Relaxed structures from a DFT study of CH adsorbed on Si-terminated CoSi2(111) precovered with 8.1 O per nm²

They can include metastable forms and reference structures, such as a clean host or a free molecule. Learned potentials proposed many of the starting structures, and made any amorphous part.

A slab (CCo36HO9Si72), relaxed in rev-vdW-DF2 with the first 54 atoms held:
119
Lattice="11.3475 0 0 -5.6737 9.8272 0 0 0 25" pbc="T T F"
Si 0 2.184 6
Si 3.783 2.184 6
Si 7.565 2.184 6
Si -1.891 5.46 6
Si 1.891 5.46 6
Si 5.674 5.46 6
Si -3.782 8.735 6
Si 0 8.735 6
Si 3.783 8.735 6
Co 1.891 1.092 6.772
Co 5.674 1.092 6.772
Co 9.456 1.092 6.772
Co 0 4.368 6.772
Co 3.783 4.368 6.772
Co 7.565 4.368 6.772
Co -1.891 7.643 6.772
Co 1.891 7.643 6.772
Co 5.674 7.643 6.772
Si 0 0 7.544
Si 3.783 0 7.544
Si 7.565 0 7.544
Si -1.891 3.276 7.544
Si 1.891 3.276 7.544
Si 5.674 3.276 7.544
Si -3.783 6.552 7.544
Si 0 6.552 7.544
Si 3.783 6.552 7.544
Si 1.891 1.092 9.088
Si 5.674 1.092 9.088
Si 9.456 1.092 9.088
Si 0 4.368 9.088
Si 3.783 4.368 9.088
Si 7.565 4.368 9.088
Si -1.891 7.643 9.088
Si 1.891 7.643 9.088
Si 5.674 7.643 9.088
Co 0 0 9.861
Co 3.783 0 9.861
Co 7.565 0 9.861
Co -1.891 3.276 9.861
Co 1.891 3.276 9.861
Co 5.674 3.276 9.861
Co -3.783 6.552 9.861
Co 0 6.552 9.861
Co 3.783 6.552 9.861
Si 0 2.184 10.633
Si 3.783 2.184 10.633
Si 7.565 2.184 10.633
Si -1.891 5.46 10.633
Si 1.891 5.46 10.633
Si 5.674 5.46 10.633
Si -3.782 8.735 10.633
Si 0 8.735 10.633
Si 3.783 8.735 10.633
Si 0.011 0.023 12.183
Si 7.592 0.03 12.17
Si 1.874 3.225 12.188
Si -1.855 3.262 12.224
Si 5.732 3.268 12.185
Si -3.73 6.522 12.19
Si 0.024 6.508 12.183
Si 3.804 6.531 12.195
Si -1.859 9.807 12.152
Co 3.809 2.159 12.887
Co 1.885 5.39 12.942
Co -3.761 8.729 12.886
Co 0.041 8.71 12.885
Co 3.787 8.772 12.907
Co 7.603 2.187 13.04
Co -1.851 5.445 13
Co 5.738 5.445 12.961
Co -0.005 2.165 13.106
Si 1.918 1.083 13.713
Si 5.688 1.058 13.672
Si 3.809 4.335 13.675
Si 1.912 7.609 13.663
Si -1.861 7.658 13.687
Si 5.669 7.666 13.683
Si 9.463 1.08 13.909
Si -0.011 4.349 13.893
Si 7.628 4.357 13.856
Si 3.766 2.13 15.137
Si -3.775 8.772 15.123
Si 1.911 5.37 15.226
Si 5.748 5.521 15.229
Si 3.724 8.714 15.177
Si 0.018 8.756 15.162
Si -1.818 5.554 15.323
Si 7.554 2.075 15.379
Si -0.015 2.057 15.501
Co 3.873 4.352 15.918
Co 1.939 7.521 15.912
Co 5.603 1.061 15.953
Co 5.577 7.706 15.961
Co -1.885 7.823 16.006
Co 1.931 1.069 16.053
Co 7.612 4.484 16.22
Co 9.456 0.978 16.326
Co -0.017 4.507 16.329
Si 3.802 6.492 16.48
Si 9.454 3.269 16.693
Si -3.725 6.729 16.693
Si 2.369 3.028 17.136
Si 5.43 2.895 17.235
C 0.185 0.906 17.308
Si -0.315 6.68 17.376
O 1.081 7.723 17.634
Si 1.032 9.497 17.553
O 6.563 7.761 17.702
Si -4.293 9.391 17.689
O 8.195 0.218 17.765
O 1.201 3.93 17.774
O 6.552 3.913 17.761
O 3.898 3.349 17.858
H 0.148 1.694 18.076
Si -1.625 8.622 18.191
O -0.351 9.673 18.511
O -1.155 7.125 18.805
O -3.018 9.341 18.767

A slab (CCo36HO9Si72), relaxed in rev-vdW-DF2 with the first 54 atoms held:
119
Lattice="11.3475 0 0 -5.6737 9.8272 0 0 0 25" pbc="T T F"
Si 0 2.184 6
Si 3.783 2.184 6
Si 7.565 2.184 6
Si -1.891 5.46 6
Si 1.891 5.46 6
Si 5.674 5.46 6
Si -3.782 8.735 6
Si 0 8.735 6
Si 3.783 8.735 6
Co 1.891 1.092 6.772
Co 5.674 1.092 6.772
Co 9.456 1.092 6.772
Co 0 4.368 6.772
Co 3.783 4.368 6.772
Co 7.565 4.368 6.772
Co -1.891 7.643 6.772
Co 1.891 7.643 6.772
Co 5.674 7.643 6.772
Si 0 0 7.544
Si 3.783 0 7.544
Si 7.565 0 7.544
Si -1.891 3.276 7.544
Si 1.891 3.276 7.544
Si 5.674 3.276 7.544
Si -3.783 6.552 7.544
Si 0 6.552 7.544
Si 3.783 6.552 7.544
Si 1.891 1.092 9.088
Si 5.674 1.092 9.088
Si 9.456 1.092 9.088
Si 0 4.368 9.088
Si 3.783 4.368 9.088
Si 7.565 4.368 9.088
Si -1.891 7.643 9.088
Si 1.891 7.643 9.088
Si 5.674 7.643 9.088
Co 0 0 9.861
Co 3.783 0 9.861
Co 7.565 0 9.861
Co -1.891 3.276 9.861
Co 1.891 3.276 9.861
Co 5.674 3.276 9.861
Co -3.783 6.552 9.861
Co 0 6.552 9.861
Co 3.783 6.552 9.861
Si 0 2.184 10.633
Si 3.783 2.184 10.633
Si 7.565 2.184 10.633
Si -1.891 5.46 10.633
Si 1.891 5.46 10.633
Si 5.674 5.46 10.633
Si -3.782 8.735 10.633
Si 0 8.735 10.633
Si 3.783 8.735 10.633
Si 3.774 0.023 12.184
Si 9.476 3.238 12.153
Si 1.891 3.308 12.167
Si 5.678 3.312 12.174
Si 0.089 6.529 12.169
Si 3.837 6.541 12.212
Si 7.558 6.531 12.187
Si 1.929 9.807 12.172
Si 5.706 9.76 12.202
Co 0.017 2.139 12.913
Co 7.559 2.176 12.87
Co 3.763 2.274 12.931
Co -1.837 5.415 12.878
Co 0.055 8.732 12.916
Co 1.97 5.465 13.041
Co 3.784 8.714 12.98
Co 5.699 5.447 13.077
Co -3.761 8.701 13.115
Si -1.811 7.599 13.528
Si 1.918 1.127 13.744
Si 5.629 1.104 13.652
Si 9.44 1.09 13.675
Si 0.052 4.348 13.667
Si 7.621 4.358 13.704
Si 5.637 7.617 13.842
Si 1.88 7.633 13.862
Si 3.826 4.42 13.966
Si 0.001 2.164 15.149
Si 7.446 2.158 15.092
Si -1.773 5.529 15.149
Si 3.746 2.243 15.194
Si -0.142 8.775 15.191
Si 3.667 8.778 15.287
Si 1.881 5.366 15.413
Si -3.983 8.917 15.396
Si 5.795 5.345 15.464
Co -2.143 7.708 15.721
Co 5.526 1.127 15.916
Co -0.078 4.241 15.892
Co 9.376 1.309 16.013
Co 7.912 4.145 16.01
Co 1.929 1.215 16.087
Co 1.745 7.806 16.246
Co 5.551 7.753 16.165
Co 3.93 4.28 16.452
Si 3.7 6.606 16.722
Si -1.902 9.787 16.746
Si 7.577 0.216 16.795
Si 11.112 0.221 16.864
C -3.957 7.611 16.944
Si -3.102 6.005 17.199
Si 0.926 2.888 17.618
Si 9.293 2.965 17.594
O 6.485 1.237 17.688
Si 6.679 2.987 17.674
O 0.57 7.23 17.681
Si -1 7.509 17.73
O 5.239 3.662 17.846
H -3.842 8.231 17.848
O 0.859 1.165 17.868
O 2.317 3.587 17.873
O -0.563 3.408 18.244
O -1.49 9.053 18.214
O -1.943 6.312 18.405
O 8.045 3.013 18.712

A slab (CCo36HO9Si72), relaxed in rev-vdW-DF2 with the first 54 atoms held:
119
Lattice="11.3475 0 0 -5.6737 9.8272 0 0 0 25" pbc="T T F"
Si 0 2.184 6
Si 3.783 2.184 6
Si 7.565 2.184 6
Si -1.891 5.46 6
Si 1.891 5.46 6
Si 5.674 5.46 6
Si -3.782 8.735 6
Si 0 8.735 6
Si 3.783 8.735 6
Co 1.891 1.092 6.772
Co 5.674 1.092 6.772
Co 9.456 1.092 6.772
Co 0 4.368 6.772
Co 3.783 4.368 6.772
Co 7.565 4.368 6.772
Co -1.891 7.643 6.772
Co 1.891 7.643 6.772
Co 5.674 7.643 6.772
Si 0 0 7.544
Si 3.783 0 7.544
Si 7.565 0 7.544
Si -1.891 3.276 7.544
Si 1.891 3.276 7.544
Si 5.674 3.276 7.544
Si -3.783 6.552 7.544
Si 0 6.552 7.544
Si 3.783 6.552 7.544
Si 1.891 1.092 9.088
Si 5.674 1.092 9.088
Si 9.456 1.092 9.088
Si 0 4.368 9.088
Si 3.783 4.368 9.088
Si 7.565 4.368 9.088
Si -1.891 7.643 9.088
Si 1.891 7.643 9.088
Si 5.674 7.643 9.088
Co 0 0 9.861
Co 3.783 0 9.861
Co 7.565 0 9.861
Co -1.891 3.276 9.861
Co 1.891 3.276 9.861
Co 5.674 3.276 9.861
Co -3.783 6.552 9.861
Co 0 6.552 9.861
Co 3.783 6.552 9.861
Si 0 2.184 10.633
Si 3.783 2.184 10.633
Si 7.565 2.184 10.633
Si -1.891 5.46 10.633
Si 1.891 5.46 10.633
Si 5.674 5.46 10.633
Si -3.782 8.735 10.633
Si 0 8.735 10.633
Si 3.783 8.735 10.633
Si 0.034 0.026 12.174
Si 7.624 0.02 12.179
Si 5.746 3.242 12.182
Si -1.873 3.277 12.208
Si 1.857 3.271 12.189
Si -3.754 6.512 12.184
Si -0.002 6.516 12.192
Si 3.808 6.544 12.198
Si -1.862 9.816 12.153
Co 3.796 2.189 12.867
Co 5.721 5.404 12.937
Co -3.758 8.715 12.887
Co 0.049 8.721 12.873
Co 3.842 8.782 12.947
Co 1.867 5.445 12.977
Co -1.889 5.451 13.003
Co -0.026 2.178 13.061
Co 7.624 2.167 13.065
Si 1.91 1.075 13.659
Si 5.675 1.079 13.662
Si 3.783 4.359 13.701
Si 5.712 7.614 13.694
Si -1.863 7.671 13.709
Si 1.941 7.665 13.701
Si 7.608 4.331 13.886
Si -0.029 4.354 13.873
Si 9.466 1.086 13.953
Si 3.796 2.208 15.104
Si 0.063 8.773 15.125
Si 5.676 5.392 15.197
Si 3.922 8.717 15.226
Si -3.757 8.757 15.163
Si 1.882 5.529 15.254
Si -1.914 5.552 15.305
Si 0.028 2.044 15.419
Si 7.527 2.021 15.421
Co 2.03 1.048 15.94
Co 5.522 1.014 15.96
Co 3.761 4.387 15.976
Co 5.72 7.501 15.963
Co 2.038 7.721 15.975
Co -1.826 7.88 16.019
Co -0.02 4.497 16.24
Co 7.581 4.513 16.29
Co 9.437 0.982 16.488
Si 3.811 6.533 16.548
Si 9.452 3.257 16.688
Si -0.043 6.776 16.775
Si 5.292 2.838 17.226
Si 2.217 2.853 17.232
Si -3.568 6.729 17.152
Si -4.683 9.658 17.625
O 1.1 3.886 17.733
O 6.403 3.882 17.723
O 0.979 7.83 17.7
O 6.581 7.9 17.702
Si 0.853 9.616 17.665
O 10.852 0.38 17.845
O 3.754 3.318 17.85
O 8.013 0.341 17.873
C -2.024 7.294 18.024
Si -1.92 9.097 18.2
H -1.417 6.585 18.616
O -0.49 9.705 18.747
O -3.324 9.816 18.682

A slab (CCo36HO9Si72), relaxed in rev-vdW-DF2 with the first 54 atoms held:
119
Lattice="11.3475 0 0 -5.6737 9.8272 0 0 0 25" pbc="T T F"
Si 0 2.184 6
Si 3.783 2.184 6
Si 7.565 2.184 6
Si -1.891 5.46 6
Si 1.891 5.46 6
Si 5.674 5.46 6
Si -3.782 8.735 6
Si 0 8.735 6
Si 3.783 8.735 6
Co 1.891 1.092 6.772
Co 5.674 1.092 6.772
Co 9.456 1.092 6.772
Co 0 4.368 6.772
Co 3.783 4.368 6.772
Co 7.565 4.368 6.772
Co -1.891 7.643 6.772
Co 1.891 7.643 6.772
Co 5.674 7.643 6.772
Si 0 0 7.544
Si 3.783 0 7.544
Si 7.565 0 7.544
Si -1.891 3.276 7.544
Si 1.891 3.276 7.544
Si 5.674 3.276 7.544
Si -3.783 6.552 7.544
Si 0 6.552 7.544
Si 3.783 6.552 7.544
Si 1.891 1.092 9.088
Si 5.674 1.092 9.088
Si 9.456 1.092 9.088
Si 0 4.368 9.088
Si 3.783 4.368 9.088
Si 7.565 4.368 9.088
Si -1.891 7.643 9.088
Si 1.891 7.643 9.088
Si 5.674 7.643 9.088
Co 0 0 9.861
Co 3.783 0 9.861
Co 7.565 0 9.861
Co -1.891 3.276 9.861
Co 1.891 3.276 9.861
Co 5.674 3.276 9.861
Co -3.783 6.552 9.861
Co 0 6.552 9.861
Co 3.783 6.552 9.861
Si 0 2.184 10.633
Si 3.783 2.184 10.633
Si 7.565 2.184 10.633
Si -1.891 5.46 10.633
Si 1.891 5.46 10.633
Si 5.674 5.46 10.633
Si -3.782 8.735 10.633
Si 0 8.735 10.633
Si 3.783 8.735 10.633
Si 3.766 0.013 12.174
Si 7.598 0.027 12.169
Si 5.721 3.239 12.178
Si -1.882 3.267 12.208
Si 1.865 3.254 12.173
Si -3.725 6.535 12.179
Si -0.026 6.546 12.161
Si 3.833 6.524 12.167
Si 5.669 9.822 12.176
Co 3.788 2.211 12.905
Co 1.878 5.43 12.902
Co 5.768 5.402 12.918
Co -3.792 8.726 12.949
Co -0.01 8.773 12.93
Co -0.017 2.159 12.981
Co 7.582 2.155 13.034
Co -1.866 5.447 13.019
Co 3.784 8.723 13.002
Si 1.854 7.593 13.518
Si 1.91 1.106 13.706
Si 3.79 4.414 13.662
Si -1.883 7.638 13.739
Si 5.709 7.562 13.726
Si 5.641 1.106 13.772
Si 0.021 4.337 13.813
Si 9.471 1.097 13.859
Si 7.644 4.312 13.869
Si 3.786 2.356 15.13
Si 5.793 5.351 15.169
Si 1.883 5.644 15.16
Si -3.77 8.685 15.198
Si 4.111 8.735 15.226
Si -0.118 8.797 15.206
Si 0.063 2.154 15.313
Si 7.527 2.107 15.371
Si -1.784 5.433 15.364
Co 1.995 8.104 15.659
Co 3.819 4.61 15.923
Co 2.052 1.182 15.969
Co 5.428 1.149 16.141
Co 0.051 4.395 16.139
Co 5.599 7.375 16.088
Co -1.865 7.587 16.059
Co 9.541 1.021 16.224
Co 7.636 4.396 16.29
Si -1.846 3.218 16.659
Si 3.441 6.692 16.775
Si -3.702 6.651 16.887
Si -1.957 9.619 16.915
Si 2.242 3.207 17.049
C -0.632 6.194 17.004
O 2.62 9.595 17.132
Si 5.251 3.087 17.2
Si 0.892 7.151 17.44
Si -4.824 9.325 17.42
Si 1.019 9.759 17.401
O 10.886 0.354 17.657
O 3.736 3.571 17.836
O 1.019 3.915 17.788
O 6.474 3.937 17.792
O 2.344 0.181 17.924
H -1.138 5.805 17.906
O 6.623 7.682 17.914
O 2.372 6.614 18.079
O 0.55 8.51 18.391

A slab (Co36O9Si72), relaxed in rev-vdW-DF2 with the first 54 atoms held:
117
Lattice="11.3475 0 0 -5.6737 9.8272 0 0 0 25" pbc="T T F"
Si 0 2.184 6
Si 3.783 2.184 6
Si 7.565 2.184 6
Si -1.891 5.46 6
Si 1.891 5.46 6
Si 5.674 5.46 6
Si -3.782 8.735 6
Si 0 8.735 6
Si 3.783 8.735 6
Co 1.891 1.092 6.772
Co 5.674 1.092 6.772
Co 9.456 1.092 6.772
Co 0 4.368 6.772
Co 3.783 4.368 6.772
Co 7.565 4.368 6.772
Co -1.891 7.643 6.772
Co 1.891 7.643 6.772
Co 5.674 7.643 6.772
Si 0 0 7.544
Si 3.783 0 7.544
Si 7.565 0 7.544
Si -1.891 3.276 7.544
Si 1.891 3.276 7.544
Si 5.674 3.276 7.544
Si -3.783 6.552 7.544
Si 0 6.552 7.544
Si 3.783 6.552 7.544
Si 1.891 1.092 9.088
Si 5.674 1.092 9.088
Si 9.456 1.092 9.088
Si 0 4.368 9.088
Si 3.783 4.368 9.088
Si 7.565 4.368 9.088
Si -1.891 7.643 9.088
Si 1.891 7.643 9.088
Si 5.674 7.643 9.088
Co 0 0 9.861
Co 3.783 0 9.861
Co 7.565 0 9.861
Co -1.891 3.276 9.861
Co 1.891 3.276 9.861
Co 5.674 3.276 9.861
Co -3.783 6.552 9.861
Co 0 6.552 9.861
Co 3.783 6.552 9.861
Si 0 2.184 10.633
Si 3.783 2.184 10.633
Si 7.565 2.184 10.633
Si -1.891 5.46 10.633
Si 1.891 5.46 10.633
Si 5.674 5.46 10.633
Si -3.782 8.735 10.633
Si 0 8.735 10.633
Si 3.783 8.735 10.633
Si 9.492 3.191 12.14
Si 3.798 0.066 12.174
Si 1.907 3.315 12.181
Si 5.701 3.318 12.173
Si 0.094 6.514 12.155
Si 3.799 6.533 12.2
Si 7.505 6.512 12.162
Si 1.896 9.784 12.189
Si 5.69 9.75 12.201
Co -1.871 5.337 12.831
Co 0.034 2.13 12.905
Co 7.588 2.176 12.902
Co 3.797 2.276 12.937
Co -0.013 8.723 13.037
Co 3.765 8.687 13.005
Co 1.93 5.474 13.056
Co 5.655 5.457 13.059
Co -3.729 8.721 13.056
Si -1.872 7.479 13.271
Si 1.937 1.141 13.711
Si 9.466 1.063 13.69
Si 5.679 1.165 13.673
Si 0.013 4.334 13.66
Si 7.592 4.383 13.692
Si 5.665 7.629 13.841
Si 1.884 7.614 13.907
Si 3.778 4.437 13.955
Si -0.006 2.159 15.138
Si 7.636 2.237 15.135
Si -1.792 5.728 15.123
Si 3.803 2.295 15.21
Co -1.913 8.03 15.347
Si 3.73 8.707 15.332
Si 0.152 8.96 15.287
Si 1.843 5.407 15.45
Si 5.711 5.438 15.439
Si -3.94 8.924 15.35
Co 5.675 1.287 15.933
Co -0.21 4.285 15.872
Co 7.812 4.451 15.921
Co 9.472 1.126 16.028
Co 1.961 1.242 16.01
Co 5.706 7.705 16.195
Co 1.759 7.714 16.342
Co 3.806 4.364 16.407
Si 3.83 0.13 16.646
Si -3.508 6.724 16.643
Si 3.773 6.663 16.818
Si -0.067 0.142 16.923
Si 7.631 0.204 16.888
Si 9.496 2.951 17.271
Si 1.029 2.951 17.484
Si 6.584 2.986 17.454
Si -1.199 7.671 17.537
O 0.319 7.168 17.622
O 0.986 1.243 17.828
O 6.603 1.305 17.812
O 2.393 3.694 17.796
O 5.255 3.784 17.778
O 8.1 3.526 18.037
O -2.517 6.758 18.029
O -0.478 3.486 18.1
O -1.514 9.229 18.117
